Relaxed structures: Pm-3m ThTe(110) on I4/mcm Co2B(101)

3 cells of ThTe(110) on 4 of Co2B(101), with [1-11] along [10-1]; the film is strained by +4.2% and −2.7% in the plane and −0.7% along its normal. The learned potential PET-MAD placed the film on the substrate, for up to three pairs of terminations. DFT then relaxed up to 6 Å on each side of the interface, with the rest of the substrate held and the rest of the film rigid, and the same atoms of each slab alone.

The interface (28 B, 56 Co, 15 Te and 15 Th atoms), relaxed in r2SCAN+rVV10:
114
Lattice="5.1771 3.9182 0 -5.9308 7.8363 0 0 0 38.4" pbc="T T F"
Co -1.991 3.618 7.549
Co 2.08 3.618 7.549
Co -4.956 7.536 7.549
Co -0.885 7.536 7.549
B 2.011 1.522 7.811
B -0.954 5.44 7.811
B 3.117 5.44 7.811
B 0.151 9.358 7.811
Co -0.025 2.024 8.073
Co -2.99 5.943 8.073
Co 1.081 5.943 8.073
Co -1.884 9.861 8.073
Co -0.025 4.101 9.155
Co 4.047 4.101 9.155
Co -2.99 8.019 9.155
Co 1.081 8.019 9.155
B 0.905 0.685 9.417
B -2.06 4.603 9.417
B 2.011 4.603 9.417
B -0.955 8.521 9.417
Co 1.942 2.508 9.679
Co -1.024 6.426 9.679
Co 3.047 6.426 9.679
Co 0.082 10.344 9.679
Co -0.131 1.944 10.761
Co -3.097 5.862 10.761
Co 0.974 5.862 10.761
Co -1.991 9.78 10.761
B 0.905 3.766 11.023
B 4.976 3.766 11.023
B -2.06 7.684 11.023
B 2.011 7.684 11.023
Co -1.131 4.269 11.285
Co 2.941 4.269 11.285
Co -4.096 8.187 11.285
Co -0.025 8.187 11.285
Co 1.835 2.427 12.367
Co -1.131 6.345 12.367
Co 2.941 6.345 12.367
Co -0.025 10.263 12.367
B -0.201 2.929 12.629
B 3.87 2.929 12.629
B -3.166 6.847 12.629
B 0.905 6.847 12.629
Co -0.27 0.834 12.891
Co -3.236 4.752 12.891
Co 0.836 4.752 12.891
Co -2.13 8.67 12.891
Co -1.243 4.179 13.977
Co 2.833 4.181 13.974
Co -4.198 8.099 13.985
Co -0.129 8.104 13.986
B -1.305 2.09 14.22
B -4.262 6.012 14.247
B -0.193 6.024 14.215
B -3.153 9.929 14.227
Co 0.731 2.573 14.473
Co -2.226 6.501 14.497
Co 1.848 6.509 14.496
Co -1.12 10.423 14.48
Co 0.73 4.664 15.495
Co -0.402 0.743 15.565
Co -3.358 4.661 15.589
Co -2.227 8.579 15.575
B 2.75 5.132 15.907
B -1.335 5.161 15.859
B -4.271 9.057 15.904
B -0.175 9.076 15.92
Co -1.408 3.051 16.108
Co 2.7 3.051 16.105
Co -4.326 6.993 16.129
Co -0.228 6.987 16.13
Co 0.603 2.531 17.061
Co -1.223 10.372 17.103
Co 1.722 6.415 17.232
Co -2.319 6.456 17.164
B 1.644 4.324 17.31
B 0.564 0.507 17.365
B -2.352 4.375 17.351
B -1.252 8.348 17.379
Co -0.331 4.824 17.601
Co 3.709 4.763 17.749
Co -3.324 8.721 17.705
Co 0.79 8.715 17.799
Th -0.195 2.828 19.436
Th -0.528 6.669 19.412
Th -0.653 10.592 19.561
Te 2.474 4.743 20.078
Te -3.162 4.778 20.108
Te -3.301 8.719 20.219
Th 2.53 2.818 22.715
Te -0.337 4.761 22.69
Th -3.212 6.716 22.706
Th 2.251 6.712 22.656
Te -0.067 0.847 22.788
Te -0.612 8.676 22.788
Th -0.212 2.803 25.404
Te -3.052 4.762 25.404
Te 2.376 4.762 25.404
Th -0.464 6.721 25.404
Te -3.303 8.681 25.404
Th -0.715 10.64 25.404
Te -0.086 0.847 28.059
Th 2.505 2.808 28.125
Te -0.338 4.766 28.059
Th -3.175 6.726 28.125
Th 2.253 6.726 28.125
Te -0.589 8.684 28.059
Th -0.211 2.808 30.569
Th -0.462 6.726 30.569
Th -0.713 10.644 30.569
Te -3.045 4.767 30.931
Te 2.383 4.767 30.931
Te -3.297 8.685 30.931

The strained slab of Pm-3m ThTe(110) alone (15 Te and 15 Th atoms), relaxed in r2SCAN+rVV10:
30
Lattice="5.1771 3.9182 0 -5.9308 7.8363 0 0 0 25.6" pbc="T T F"
Te -3.022 4.729 7.28
Te 2.406 4.729 7.28
Te -3.273 8.648 7.28
Th -0.184 2.772 7.574
Th -0.435 6.69 7.574
Th -0.686 10.608 7.574
Te -0.057 0.812 10.102
Th 2.532 2.77 10.052
Te -0.308 4.73 10.102
Th -3.148 6.688 10.052
Th 2.281 6.688 10.052
Te -0.559 8.648 10.102
Th -0.183 2.769 12.8
Te -3.023 4.728 12.8
Te 2.405 4.728 12.8
Th -0.435 6.687 12.8
Te -3.274 8.646 12.8
Th -0.686 10.605 12.8
Te -0.057 0.813 15.454
Th 2.534 2.773 15.52
Te -0.308 4.731 15.454
Th -3.146 6.691 15.52
Th 2.283 6.691 15.52
Te -0.56 8.649 15.454
Th -0.181 2.773 17.964
Th -0.433 6.691 17.964
Th -0.684 10.61 17.964
Te -3.016 4.732 18.326
Te 2.412 4.732 18.326
Te -3.268 8.65 18.326
